Relaxed surfaces of RhSc6TlBi8Sr16O48 (P-1)

Miller indices refer to the conventional cell with roughly a = 11.6 Å, b = 11.6 Å, c = 8.2 Å, alpha = 89.8°, beta = 90.0°, gamma = 90.0°. A slab's termination, or an adsorbate's site, needn't be the most stable one. Unless it was free, the lattice is the bulk crystal's, which may come from another functional.

A (001) slab (16 Bi, 96 O, 2 Rh, 12 Sc, 32 Sr and 2 Tl atoms), relaxed in r2SCAN with the first 64 atoms held:
160
Lattice="11.583 0 0 -0.0009 11.6852 0 0 0 31.856" pbc="T T F"
O 4.149 4.604 13.533
O 4.563 7.54 13.485
O 4.565 1.699 13.581
O 10.351 1.69 13.569
O 9.922 4.634 13.583
O 10.366 7.549 13.562
O 4.156 10.455 13.563
O 9.94 10.473 13.554
Bi 0.009 0.032 13.884
Bi 5.8 0.032 13.884
Sc 2.901 2.951 13.88
Sc 8.692 2.956 13.895
Bi 0.008 5.875 13.884
Bi 5.8 5.875 13.884
Sc 2.908 8.793 13.873
Sc 8.699 8.799 13.888
O 1.66 1.277 14.214
O 7.443 1.295 14.204
O 1.234 4.201 14.206
O 1.677 7.116 14.185
O 7.45 7.146 14.235
O 1.248 10.059 14.198
O 7.035 10.051 14.187
O 7.037 4.21 14.282
O 5.381 0.124 15.934
Sr 5.816 2.721 15.923
O 9.173 3.014 15.932
O 3.305 3.063 15.949
Sr 8.686 5.645 15.912
Sr 2.79 5.66 15.943
O 11.189 6.007 15.934
O 5.234 6.08 15.868
Sr 0.052 8.609 15.907
Sr 5.837 8.638 15.937
O 3.31 8.921 15.937
O 9.166 8.991 15.922
Sr 2.85 11.508 15.923
Sr 8.662 11.554 15.936
O 11.103 0.174 15.969
Sr 0.078 2.696 15.971
O 1.681 1.215 17.6
O 7.061 4.111 17.588
O 7.579 7.164 17.581
O 1.159 10.055 17.596
O 7.493 1.261 17.684
O 1.216 4.194 17.679
O 1.685 7.144 17.684
O 7.041 10.055 17.683
Rh 0.013 0.048 17.987
Sc 5.805 0.048 17.987
Bi 2.867 2.933 18.005
Bi 8.736 2.93 17.98
Sc 0.013 5.891 17.987
Tl 5.804 5.891 17.987
Bi 8.741 8.849 17.969
Bi 2.873 8.852 17.994
O 4.567 1.727 18.291
O 9.924 4.638 18.29
O 10.393 7.588 18.295
O 4.116 10.521 18.291
O 10.45 1.727 18.378
O 4.029 4.618 18.394
O 4.548 7.671 18.386
O 9.928 10.567 18.374
O 9.182 2.833 7.713
O 11.11 6.04 7.713
O 9.196 9.142 7.707
Sr 8.859 5.479 7.796
Sr 11.495 8.465 7.841
O 11.3 0.095 7.896
Sr 8.891 11.614 8.016
Sr 11.538 2.66 8.122
O 7.044 4.202 9.169
O 7.617 6.993 9.295
O 1.66 7.296 9.271
O 7.486 1.157 9.545
O 1.044 9.963 9.478
O 7.075 10.136 9.474
O 1.141 4.148 9.598
Sc 0.075 5.849 9.597
Bi 8.575 2.92 9.703
Bi 3.017 2.97 9.72
Bi 8.633 8.794 9.659
Tl 5.802 5.923 9.76
Rh 0.024 11.679 9.75
O 1.44 1.211 9.855
Bi 2.848 8.873 9.9
Sc 5.822 0.051 9.991
O 9.912 4.563 9.965
O 10.337 7.593 10.019
O 10.359 1.629 10.099
O 9.975 10.572 10.125
O 4.453 7.58 10.222
O 4.149 10.452 10.167
O 4.601 1.566 10.324
O 4.215 4.609 10.317
Sr 2.9 0.274 11.84
Sr 8.807 0.261 11.838
O 2.545 2.883 11.803
O 8.262 2.862 11.784
Sr 0.021 3.157 11.759
O 0.353 5.801 11.821
Sr 2.875 6.033 11.846
Sr 8.888 6.08 11.767
O 8.313 8.674 11.76
Sr 11.454 8.998 11.796
O 0.432 11.49 11.839
Sr 5.723 3.174 11.863
O 6.415 5.751 11.91
O 2.372 8.682 11.866
Sr 5.817 8.964 11.852
O 6.319 11.525 11.886
O 0.583 11.592 19.937
O 8.232 2.89 20.018
Sr 0.03 3.164 20.049
O 0.504 5.777 20.002
Sr 8.732 6.081 20.025
O 8.243 8.707 20.007
Sr 0.01 9.032 19.983
Sr 8.677 0.246 20.054
Sr 3.065 0.255 20.086
O 2.476 2.804 20.064
Sr 5.648 3.181 20.113
Sr 3.032 6.159 20.113
O 2.473 8.767 20.059
Sr 5.672 9.058 20.127
O 6.186 11.664 20.086
O 6.297 5.748 20.181
O 10.291 1.654 21.67
O 10.003 4.584 21.689
O 10.31 7.5 21.678
O 10.005 10.421 21.659
O 4.176 4.658 21.84
O 4.189 10.495 21.829
Bi 0.005 0.073 21.911
O 4.531 1.717 21.867
Sc 8.654 3.005 21.943
O 4.535 7.563 21.858
Sc 8.666 8.836 21.932
Bi 0.008 5.916 21.967
Bi 5.889 0.068 22.191
Bi 5.898 5.906 22.242
Sc 2.829 2.97 22.267
Sc 2.82 8.824 22.265
O 1.621 1.247 22.435
O 7.452 1.436 22.397
O 1.648 7.078 22.446
O 7.453 7.301 22.445
O 7.056 10.015 22.37
O 7.053 4.152 22.472
O 1.216 4.356 22.533
O 1.219 10.216 22.503
Sr 5.633 8.666 23.942
Sr 5.641 2.763 23.97
Sr 3.009 5.614 23.98
Sr 3.004 11.485 23.96
O 3.351 3.175 24.135
O 3.339 9.061 24.126
O 5.401 0.183 24.185
O 5.379 6.072 24.218

A (001) slab (16 Bi, 96 O, 2 Rh, 12 Sc, 32 Sr and 2 Tl atoms), relaxed in r2SCAN with the first 57 atoms held:
160
Lattice="11.583 0 0 -0.0009 11.6852 0 0 0 30.2038" pbc="T T F"
Bi 0.009 0.032 12.21
Bi 5.8 0.032 12.21
Sc 2.901 2.951 12.206
Sc 8.692 2.956 12.221
Bi 0.008 5.875 12.21
Bi 5.8 5.875 12.21
Sc 2.908 8.793 12.199
Sc 8.699 8.799 12.214
O 1.66 1.277 12.54
O 7.443 1.295 12.531
O 1.234 4.201 12.532
O 1.677 7.116 12.511
O 1.248 10.059 12.524
O 7.035 10.051 12.513
O 7.037 4.21 12.608
O 7.45 7.146 12.561
Sr 5.816 2.721 14.249
Sr 8.686 5.645 14.238
O 5.234 6.08 14.194
Sr 0.052 8.609 14.233
O 9.166 8.991 14.248
Sr 2.85 11.508 14.249
O 5.381 0.124 14.26
O 11.103 0.174 14.295
Sr 0.078 2.696 14.297
O 9.173 3.014 14.258
O 3.305 3.063 14.275
Sr 2.79 5.66 14.269
O 11.189 6.007 14.26
Sr 5.837 8.638 14.264
O 3.31 8.921 14.263
Sr 8.662 11.554 14.262
O 1.681 1.215 15.926
O 7.061 4.111 15.914
O 7.579 7.164 15.907
O 1.159 10.055 15.922
O 7.493 1.261 16.01
O 1.216 4.194 16.005
O 1.685 7.144 16.01
O 7.041 10.055 16.009
Rh 0.013 0.048 16.313
Sc 5.805 0.048 16.313
Bi 2.867 2.933 16.331
Bi 8.736 2.93 16.306
Sc 0.013 5.891 16.313
Tl 5.804 5.891 16.313
Bi 8.741 8.849 16.296
Bi 2.873 8.852 16.32
O 4.567 1.727 16.618
O 9.924 4.638 16.617
O 10.393 7.588 16.622
O 4.116 10.521 16.617
O 10.45 1.727 16.704
O 4.029 4.618 16.72
O 4.548 7.671 16.712
O 9.928 10.567 16.7
O 0.506 11.608 18.332
O 6.975 4.101 7.832
O 7.707 7.075 7.758
O 0.879 10.066 7.784
O 1.109 4.038 7.882
Tl 5.848 5.926 7.948
O 1.714 1.021 7.99
O 7.505 1.242 7.951
O 1.641 7.076 8.006
Bi 2.844 8.864 8.018
O 7.077 10.052 7.955
Bi 8.689 2.941 8.112
Sc 5.865 0.03 8.174
Bi 2.804 2.922 8.169
Sc 0.102 5.898 8.195
Bi 8.72 8.829 8.182
Rh 0.099 0.01 8.26
O 4.455 1.631 8.378
O 4.495 7.511 8.428
O 4.311 10.438 8.435
O 4.128 4.509 8.459
O 10.05 4.506 8.455
O 10.33 7.466 8.481
O 10.401 1.433 8.657
O 10.039 10.426 8.674
Sr 5.759 3.146 10.048
Sr 3.063 0.172 10.118
Sr 8.693 0.216 10.148
Sr 8.746 6.033 10.078
Sr 3 6.121 10.087
O 2.544 8.826 10.108
Sr 0.019 8.919 10.111
Sr 5.735 8.971 10.084
O 0.596 11.498 10.126
O 6.175 -0.001 10.154
O 2.457 2.798 10.19
O 8.336 2.877 10.162
Sr 11.539 3.151 10.161
O 0.439 5.744 10.166
O 6.272 5.731 10.206
O 8.276 8.666 10.189
O 4.553 7.55 11.839
O 4.574 1.7 11.905
O 10.373 1.683 11.887
O 4.141 4.608 11.886
O 9.933 4.633 11.908
O 10.383 7.551 11.905
O 4.163 10.461 11.93
O 9.953 10.486 11.892
Sr 2.957 0.235 18.344
Sr 5.781 3.161 18.337
Sr 8.796 6.127 18.338
O 8.311 8.709 18.346
Sr 11.538 9.079 18.314
Sr 8.744 0.286 18.358
O 2.453 2.785 18.366
O 8.308 2.856 18.358
Sr 11.56 3.197 18.366
O 0.416 5.788 18.376
Sr 2.936 6.15 18.371
O 2.454 8.761 18.36
Sr 5.797 9.061 18.363
O 6.215 11.654 18.389
O 6.334 5.714 18.474
O 10.436 1.787 20.149
O 4.112 4.698 20.137
O 9.895 4.722 20.133
O 4.645 7.626 20.132
O 10.441 7.637 20.145
O 4.128 10.54 20.135
O 9.903 10.559 20.106
O 4.648 1.793 20.16
Bi 0.032 0.059 20.404
Bi 5.832 0.061 20.444
Bi 0.036 5.905 20.425
Sc 2.899 2.953 20.468
Sc 8.701 2.964 20.514
Bi 5.829 5.889 20.483
Sc 2.899 8.803 20.468
Sc 8.701 8.798 20.501
O 1.74 1.23 20.701
O 7.536 1.247 20.741
O 1.199 4.181 20.702
O 1.757 7.075 20.688
O 1.203 10.036 20.69
O 7.004 10.031 20.731
O 7.007 4.182 20.837
O 7.527 7.1 20.786
Sr 5.623 2.764 22.308
Sr 11.518 2.754 22.289
Sr 2.95 5.594 22.285
Sr 8.82 5.595 22.301
Sr 5.636 8.639 22.277
Sr 11.497 8.638 22.277
Sr 2.967 11.447 22.276
Sr 8.816 11.457 22.285
O 3.25 3.141 22.449
O 3.258 9.012 22.438
O 9.14 9.035 22.444
O 5.439 0.175 22.493
O 11.284 0.165 22.469
O 9.164 3.157 22.457
O 5.396 6.049 22.513
O 11.293 6.037 22.485

A (110) slab (16 Bi, 96 O, 2 Rh, 12 Sc, 32 Sr and 2 Tl atoms), relaxed in r2SCAN with the first 86 atoms held:
160
Lattice="8.2069 0 0 -0.0336 16.4539 0 0 0 32.1882" pbc="T T F"
O 0.395 0.135 11.965
O 4.465 3.606 11.976
O 7.944 3.672 11.975
O 0.399 8.343 11.982
O 4.448 11.873 11.959
O 7.947 11.865 11.972
Sr 6.217 1.797 12.119
Sr 6.221 5.827 12.133
O 3.745 8.427 12.075
Sr 6.221 14.067 12.081
Sr 6.194 10.044 12.213
O 6.207 16.076 13.566
O 0.362 5.987 13.733
O 3.859 5.996 13.728
O 6.197 7.838 13.675
O 0.365 14.212 13.72
O 3.838 14.211 13.69
O 2.114 3.576 13.789
O 2.098 11.788 13.83
Bi 0.065 3.933 14.03
Sc 4.168 3.933 14.03
Sc 0.06 8.047 14.034
Bi 0.048 12.16 14.03
Sc 4.151 12.16 14.03
Sc 0.036 16.272 14.025
Bi 4.16 16.27 13.974
Bi 4.142 8.05 14.085
O 6.204 12.532 14.23
O 4.478 1.87 14.331
O 7.974 1.879 14.326
O 6.222 4.29 14.27
O 7.938 10.108 14.339
O 2.139 0.028 14.384
O 4.465 10.109 14.369
O 2.096 8.244 14.493
Sr 2.109 14.276 15.847
Sr 2.115 2.039 15.926
Sr 2.119 6.069 15.94
Sr 2.082 10.253 15.978
O 4.557 15.893 15.984
O 0.392 4.194 16.084
O 3.871 4.26 16.083
O 4.555 7.666 16.135
O 7.941 7.731 16.095
O 3.855 12.447 16.1
O 0.355 12.455 16.087
O 7.903 15.977 16.077
Sr 6.23 1.715 16.178
Sr 6.18 9.849 16.226
Sr 6.236 5.856 16.279
Sr 6.231 14.038 16.262
O 0.481 1.838 17.848
O 3.786 1.931 17.783
O 6.232 3.696 17.773
O 3.778 10.009 17.777
O 6.221 11.827 17.768
O 2.156 7.57 17.887
O 0.38 10.062 17.855
O 2.038 15.698 17.878
Sc 0.09 3.892 18.141
Bi 4.175 3.95 18.14
Bi 0.071 8.01 18.143
Rh 4.174 8.01 18.143
Sc 0.052 12.129 18.144
Bi 4.173 12.071 18.145
Bi 0.054 16.237 18.143
Tl 4.157 16.237 18.143
O 6.31 0.323 18.407
O 7.968 5.959 18.43
O 6.193 8.451 18.398
O 7.868 14.183 18.437
O 2.128 4.194 18.517
O 4.571 6.012 18.509
O 2.117 12.325 18.512
O 4.562 14.089 18.502
Sr 2.118 1.983 20.023
Sr 2.113 10.164 20.006
Sr 2.168 6.172 20.059
O 3.794 8.355 20.15
Sr 2.119 14.306 20.107
O 0.445 0.044 20.208
O 4.494 3.574 20.185
O 7.993 3.566 20.198
O 0.407 8.289 20.191
O 4.477 11.761 20.202
O 7.957 11.827 20.201
Sr 1.949 10.619 7.945
O 0.416 12.537 7.924
O 3.785 12.565 7.902
Sr 2.043 14.321 7.932
O 7.89 15.984 7.918
O 4.472 15.929 8.074
Sr 6.268 14.107 8.168
Sr 6.19 1.513 8.304
O 1.885 7.896 9.013
O 6.338 3.718 9.363
O 3.658 10.117 9.606
O 0.173 1.898 9.663
O 0.393 10.129 9.713
O 6.183 12.136 9.668
O 2.175 15.84 9.764
O 4.113 1.682 9.932
Bi 4.161 3.966 9.851
Tl 4.09 8.06 9.879
Sc 0.002 12.186 9.861
Bi 4.163 12.177 9.899
Rh 4.181 16.217 9.915
Bi 0.106 16.294 9.919
Sc 0.04 3.95 10.03
Bi 0.06 8.074 9.973
O 6.268 8.382 10.217
O 6.2 0.061 10.277
O 2.036 4.067 10.343
O 8.111 6.032 10.336
O 2.11 12.37 10.273
O 8.036 14.252 10.269
O 4.3 6.054 10.449
O 4.44 14.287 10.354
Sr 2.171 1.962 11.757
Sr 2.057 10.289 11.834
Sr 2.119 6.039 11.889
Sr 2.112 14.369 11.86
O 3.762 0.063 11.962
O 3.686 0.062 20.313
Sr 6.267 5.829 20.323
Sr 6.253 9.91 20.352
Sr 6.238 14.039 20.406
Sr 6.238 1.828 20.494
O 3.988 5.952 21.845
O 2.165 3.554 21.941
O 0.375 5.919 21.865
O 6.244 7.883 21.861
O 0.266 14.164 21.916
O 6.206 16.079 21.933
O 2.134 11.896 21.973
O 3.992 14.153 21.956
Sc 4.203 12.039 22.144
Bi 0.074 12.106 22.191
Sc 0.121 16.259 22.171
Bi 0.11 3.874 22.257
Sc 4.195 3.947 22.303
Sc 0.138 7.929 22.33
Bi 4.168 8.004 22.252
Bi 4.11 16.199 22.273
O 6.261 4.204 22.36
O 0.017 1.761 22.522
O 2.149 8.081 22.52
O 4.571 10.086 22.555
O 7.959 10.112 22.607
O 6.243 12.429 22.567
O 4.35 1.737 22.708
O 2.12 16.393 22.964
Sr 2.238 2.284 24.074
Sr 2.149 6.06 24.073
O 3.81 4.254 24.22
O 7.857 7.555 24.231
Sr 6.301 9.374 24.239
O 0.458 4.185 24.267
Sr 6.216 5.703 24.284
O 4.568 7.598 24.258

A (1-10) slab (16 Bi, 96 O, 2 Rh, 12 Sc, 32 Sr and 2 Tl atoms), relaxed in r2SCAN with the first 77 atoms held:
160
Lattice="8.2069 0 0 -0.0584 16.4525 0 0 0 30.5736" pbc="T T F"
O 2.027 4.346 11.981
O 7.876 6.204 12.042
O 1.997 12.613 11.997
O 4.348 14.426 12.011
O 6.15 0.408 12.055
O 4.377 6.217 12.05
O 7.827 14.428 12.077
O 6.115 8.63 12.151
Bi 4.102 0.033 12.302
Sc 8.188 0.035 12.36
Sc 4.08 4.149 12.355
Bi 8.184 4.149 12.355
Sc -0.027 8.263 12.35
Bi 4.059 8.265 12.408
Sc 4.051 12.375 12.355
Bi 8.155 12.375 12.355
O 0.275 10.323 12.634
O 1.987 16.121 12.56
O 0.285 2.094 12.668
O 3.784 2.081 12.66
O 6.134 3.952 12.729
O 2.011 7.891 12.655
O 3.755 10.325 12.7
O 6.105 12.138 12.714
Sr 6.15 6.115 14.245
Sr 6.105 14.288 14.233
Sr 6.16 1.933 14.253
Sr 6.119 10.143 14.298
O 4.433 16.147 14.324
O 0.294 4.476 14.405
O 3.767 4.506 14.403
O 7.852 7.993 14.42
O 0.246 12.69 14.407
O 3.742 12.695 14.415
O 7.738 16.212 14.417
Sr 2.038 2.351 14.487
O 4.454 7.915 14.473
Sr 2.002 10.484 14.508
Sr 2.052 6.366 14.647
Sr 1.989 14.543 14.554
O 1.968 0.332 15.927
O 2.039 8.55 16.026
O 4.486 2.227 16.105
O 4.438 10.303 16.106
O 7.832 2.136 16.19
O 7.824 10.344 16.171
O 6.136 4.647 16.267
O 6.08 12.764 16.257
Tl 4.087 0.072 16.468
Bi 8.19 0.072 16.468
Bi 4.09 4.241 16.465
Sc 8.172 4.19 16.467
Rh 4.057 8.298 16.468
Bi 8.161 8.298 16.468
Bi 4.025 12.356 16.472
Sc 8.15 12.407 16.469
O 2.035 3.833 16.68
O 1.979 11.95 16.67
O 0.282 14.461 16.747
O 0.29 6.253 16.765
O 3.677 6.294 16.83
O 3.629 14.369 16.832
O 6.076 8.047 16.911
O 6.147 16.265 17.01
Sr 6.063 10.231 18.29
Sr 6.126 2.053 18.383
Sr 6.113 6.113 18.429
O 0.376 0.385 18.52
O 4.373 3.902 18.522
O 7.869 3.907 18.53
O 0.263 8.604 18.517
O 3.661 8.682 18.463
O 4.348 12.09 18.534
O 7.821 12.12 18.532
Sr 6.077 14.246 18.45
O 3.682 0.45 18.613
Sr 1.996 6.454 18.639
O 1.932 8.604 7.645
O 2.331 16.228 7.74
O 4.514 1.859 7.965
O 4.433 10.391 7.993
Bi 8.195 0.003 8.147
O 6.143 4.346 8.123
Tl 4.004 8.272 8.112
O 7.876 10.315 8.138
O 6.087 12.751 8.073
O 8.075 2.144 8.268
Bi 4.069 4.077 8.266
Sc 8.164 4.123 8.333
Bi 0.021 8.293 8.287
Sc 8.123 12.333 8.347
Bi 4.071 12.407 8.325
Rh 4.064 0.067 8.384
O 0.159 6.227 8.545
O 1.995 3.985 8.59
O 3.903 6.157 8.63
O 6.162 8.07 8.596
O 2.015 12.249 8.554
O 0.044 14.322 8.659
O 5.958 16.283 8.727
O 3.95 14.498 8.872
Sr 6.181 2.028 10.038
Sr 6.107 6.072 10.138
Sr 6.066 10.193 10.092
O 0.336 0.22 10.239
O 3.657 0.486 10.206
Sr 6.149 14.29 10.172
O 4.352 3.799 10.305
O 7.869 3.898 10.325
O 0.362 8.504 10.316
O 4.338 12.029 10.333
O 7.852 12.03 10.317
Sr 1.903 14.539 10.307
Sr 1.888 2.25 10.386
Sr 2.03 6.32 10.366
O 3.701 8.568 10.375
Sr 2.016 10.441 10.405
Sr 1.942 14.665 18.64
Sr 2.012 2.313 18.689
Sr 1.967 10.489 18.672
O 6.127 0.51 20.341
O 1.999 4.508 20.282
O 4.41 6.282 20.316
O 7.79 6.263 20.337
O 6.094 8.735 20.294
O 1.965 12.72 20.268
O 7.77 14.482 20.328
O 4.383 14.499 20.36
Bi 4.049 8.339 20.548
Sc 0.002 0.087 20.649
Bi 4.072 0.111 20.629
Bi 8.143 4.215 20.6
Sc 8.158 8.317 20.642
Bi 8.113 12.425 20.597
Sc 4.089 4.221 20.663
Sc 4.05 12.437 20.656
O 2.003 7.925 20.76
O 3.665 10.375 20.808
O 1.976 16.126 20.842
O 0.314 2.169 20.882
O 3.718 2.174 20.885
O 0.275 10.381 20.875
O 6.121 3.936 21.019
O 6.087 12.171 21.024
Sr 6.231 1.829 22.418
Sr 6.124 6.275 22.37
Sr 6.172 10.064 22.394
Sr 6.128 14.501 22.369
Sr 2.041 6.229 22.506
Sr 2.016 14.405 22.535
Sr 2.074 2.56 22.581
O 3.677 4.464 22.635
O 7.763 8.144 22.6
O 4.348 8.168 22.609
Sr 2.046 10.723 22.558
O 3.629 12.601 22.633
O 7.746 16.365 22.61
O 0.279 4.457 22.661
O 0.246 12.656 22.659
O 4.351 16.378 22.672

A (100) slab (8 Bi, 48 O, 1 Rh, 6 Sc, 16 Sr and 1 Tl atoms), relaxed in r2SCAN with the first 32 atoms held:
80
Lattice="8.2069 0 0 -0.046 11.6851 0 0 0 26.5972" pbc="T T F"
O 6.128 8.882 11.449
O 6.139 3.023 11.455
Sr 2.061 0.172 11.817
Sr 2.013 6.081 11.841
Sc -0.014 8.762 11.848
Sc 0.002 2.92 11.856
Bi 4.084 2.885 11.894
Bi 4.071 8.804 11.888
Sr 6.132 11.468 11.908
Sr 6.135 5.62 11.969
O 2.037 2.735 12.321
O 2.024 8.712 12.327
O 4.497 1.169 13.08
O 7.883 1.244 13.098
O 4.389 7.097 13.076
O 7.889 7.083 13.08
O 4.407 4.148 13.545
O 7.88 4.168 13.523
O 7.864 10.027 13.508
O 4.466 10.009 13.602
O 2.04 5.72 14.344
O 2.051 11.553 14.257
Bi 0.012 0.001 14.748
Rh 4.116 0.001 14.748
Sr 6.122 2.656 14.681
Bi -0.011 5.844 14.748
Sc 4.093 5.844 14.748
Sr 6.162 8.57 14.707
Sr 2.023 3.117 14.79
Sr 2.064 9.031 14.816
O 6.134 0.134 15.24
O 6.146 5.967 15.153
O 4.131 3.896 7.945
O 8.056 9.889 7.92
O 8.087 3.991 7.996
O 4.137 9.812 8.081
O 1.86 6.274 8.191
O 2.041 0.251 8.551
Sr 2.034 8.748 8.604
Sr 2.067 2.864 8.775
Tl 3.992 5.707 8.898
Sr 6.073 8.696 8.926
Sr 6.084 2.843 8.959
Bi 0.044 5.733 9.003
Sc 4.024 11.453 8.989
Bi -0.015 11.57 9.01
O 6.155 0.261 9.081
O 6.233 6.182 9.173
O 0.191 1.682 10.086
O 3.721 7.554 10.145
O 3.833 1.68 10.197
O 0.297 7.528 10.155
O 0.329 4.653 10.735
O 0.195 10.527 10.746
O 3.857 10.567 10.796
O 3.783 4.667 10.871
O 3.857 1.78 15.734
O 0.223 1.788 15.827
O 0.241 7.645 15.808
O 3.842 7.604 15.829
O 0.237 4.618 16.426
O 0.223 10.47 16.414
O 3.648 10.529 16.408
O 3.881 4.581 16.525
O 6.13 9.039 17.433
O 6.127 3.132 17.53
Sc 0.017 2.659 17.618
Bi 4.045 2.74 17.553
Sc 0.011 8.502 17.596
Bi 4.037 8.647 17.572
Sr 6.167 5.708 17.659
Sr 6.141 11.584 17.678
Sr 1.977 5.767 17.879
Sr 1.919 11.607 17.926
O 2.045 3.139 18.041
O 2.017 9.02 18.056
O 8.113 1.019 18.538
O 8.102 6.86 18.508
O 4.155 1.039 18.62
O 4.158 6.93 18.623

A (111) slab (16 Bi, 96 O, 2 Rh, 12 Sc, 32 Sr and 2 Tl atoms), relaxed in r2SCAN with the first 62 atoms held:
160
Lattice="14.1886 0 0 4.7125 13.4512 0 0 0 26.9918" pbc="T T F"
O 3.516 5.128 11.793
O 12.941 11.849 11.763
O 13.377 2.049 12.148
Sr 8.294 3.282 12.125
Sr 5.846 6.675 12.119
Sr 3.524 9.969 12.1
Sr 15.227 13.376 12.058
Sc 7.065 0.088 12.222
Bi 14.159 0.088 12.222
Bi 4.74 3.478 12.248
Sc 11.8 3.452 12.215
O 10.255 4.893 12.242
Bi 9.421 6.814 12.222
Sc 16.516 6.814 12.222
O 8.587 8.735 12.202
Bi 14.103 10.15 12.195
Sc 7.043 10.176 12.229
Sr 15.319 3.659 12.344
Sr 12.997 6.953 12.325
Sr 10.549 10.346 12.319
O 5.466 11.579 12.296
Sr 3.616 0.252 12.386
O 5.902 1.779 12.681
O 15.326 8.5 12.651
O 3.195 2.653 13.417
O 12.572 9.314 13.358
O 17.262 13.071 13.442
O 8.601 0.819 13.472
O 12.994 4.661 13.451
O 7.816 6.227 13.52
O 3.877 7.505 13.46
O 8.223 11.405 13.463
O 15.674 5.79 13.849
O 10.922 12.486 13.82
O 1.111 0.575 13.932
O 10.934 2.607 13.939
O 10.575 7.286 13.905
O 6.257 9.258 13.939
O 14.822 11.119 13.893
O 5.47 4.463 13.986
O 8.217 3.53 14.596
O 3.573 10.139 14.595
Sr 10.561 4.987 14.987
Sr 5.865 11.687 14.991
O 3.878 0.363 15.122
Sr 12.996 1.636 15.068
Sc 2.327 1.791 15.138
Bi 9.387 1.834 15.139
O 14.982 3.232 15.137
Rh 7.051 5.155 15.132
Bi 14.146 5.155 15.132
O 13.309 7.077 15.127
Sr 8.265 8.253 15.058
Bi 4.716 8.476 15.125
Sc 11.776 8.518 15.126
O 10.225 9.946 15.142
Bi 9.408 11.88 15.132
Tl 16.502 11.88 15.132
Sr 5.838 2.056 15.206
Sr 15.296 8.673 15.196
Sr 3.542 5.322 15.277
Sr 12.95 12.074 15.273
O 12.574 9.316 8.114
O 0.737 0.815 8.229
O 15.6 6.042 8.195
O 6.22 9.413 8.202
O 10.993 2.73 8.256
O 15.247 10.706 8.275
O 11.095 12.669 8.278
O 5.526 3.901 8.421
O 10.229 7.584 8.388
Sr 14.911 8.444 8.713
O 8.307 13.35 8.743
O 12.783 6.707 8.784
Sr 5.796 1.608 9.06
Sr 13.117 11.568 9.093
Sr 3.52 5.08 9.229
Tl 2.281 1.674 9.259
O 8.488 3.683 9.289
Sc 6.826 4.923 9.321
Sr 10.561 5.238 9.302
O 5.583 6.634 9.333
Rh 11.603 8.365 9.277
Sr 5.877 12.035 9.27
Bi 9.561 1.861 9.357
Sr 13.069 1.877 9.408
Bi 14.188 5.287 9.415
Bi 4.803 8.595 9.354
Sc 16.396 11.688 9.38
Bi 9.577 11.871 9.355
O 14.988 13.362 9.35
Sr 8.203 8.595 9.478
O 3.87 10.467 9.47
O 15.258 3.536 9.708
O 10.407 9.921 9.788
O 3.139 7.786 10.345
O 12.613 4.299 10.382
O 7.928 10.983 10.396
O 7.887 1.175 10.466
O 3.921 2.435 10.516
O 8.321 6.313 10.493
O 17.737 13.084 10.49
O 13.325 9.069 10.567
O 11.061 7.396 10.969
O 1.603 0.587 11.093
O 10.522 2.271 11.119
O 14.95 6.03 11.144
O 5.824 8.944 11.103
O 10.224 12.749 11.09
O 6.277 4.345 11.178
O 15.67 11.05 11.151
O 10.507 0.133 15.682
O 5.882 6.768 15.673
O 7.81 0.986 16.203
O 8.627 5.921 16.165
O 3.12 7.704 16.186
O 13.028 9.719 16.231
O 18.213 12.782 16.226
O 12.574 4.422 16.259
O 7.827 11.258 16.319
O 3.503 2.952 16.457
O 10.256 2.766 16.816
O 6.305 4.067 16.788
O 15.26 5.695 16.797
O 5.532 9.431 16.819
O 10.589 12.31 16.798
O 10.847 7.663 16.989
O 15.693 10.864 17.095
O 1.555 1.081 17.286
O 12.985 1.828 17.753
O 8.194 8.5 17.769
Sr 15.264 3.524 17.859
O 3.704 5.44 17.894
Sr 8.415 13.305 17.936
Bi 14.092 0.047 18.041
Sc 7.225 0.312 18.022
Sc 11.98 3.666 17.998
Bi 9.256 6.694 17.963
Sc 2.522 7.079 18.006
O 15.004 8.271 17.987
Sr 10.538 10.093 17.961
Bi 13.971 10.089 18.02
Sc 7.238 10.371 18.013
O 13.234 12.042 18.039
O 5.557 1.425 18.055
Bi 4.732 3.505 18.092
Sr 13.008 6.736 18.075
Sr 5.763 7.02 18.144
Sr 10.524 0.226 18.175
Sr 8.36 3.539 18.188
Sr 3.661 10.323 18.276
O 10.56 5.151 18.419
O 5.821 11.841 18.426
O 13.403 4.497 18.939
O 8.527 1.323 18.979
O 3.772 8.104 19.011
O 8.659 11.157 18.972
O 7.791 5.882 19.084
O 12.554 9.219 19.139
O 17.34 12.712 19.165
